Relaxed structures from a DFT study of the gas-phase insertion MoF5 + SiH2 → Mo(SiH2F)F4

They can include metastable forms and fragments. Learned potentials proposed many of the starting structures.

A free molecule (5 F, 2 H, 1 Mo and 1 Si atoms, doublet), relaxed in ωB97X-D3(BJ):
9
pbc="F F F"
Mo 0.888 0.548 0.516
F 0.396 0.971 2.2
F 1.254 -1.232 1.046
F 0.387 2.249 -0.09
F 2.297 0.522 -0.61
F -1.981 0.383 -1.405
Si -1.028 -0.614 -0.601
H -1.798 -1.254 0.489
H -0.414 -1.574 -1.545
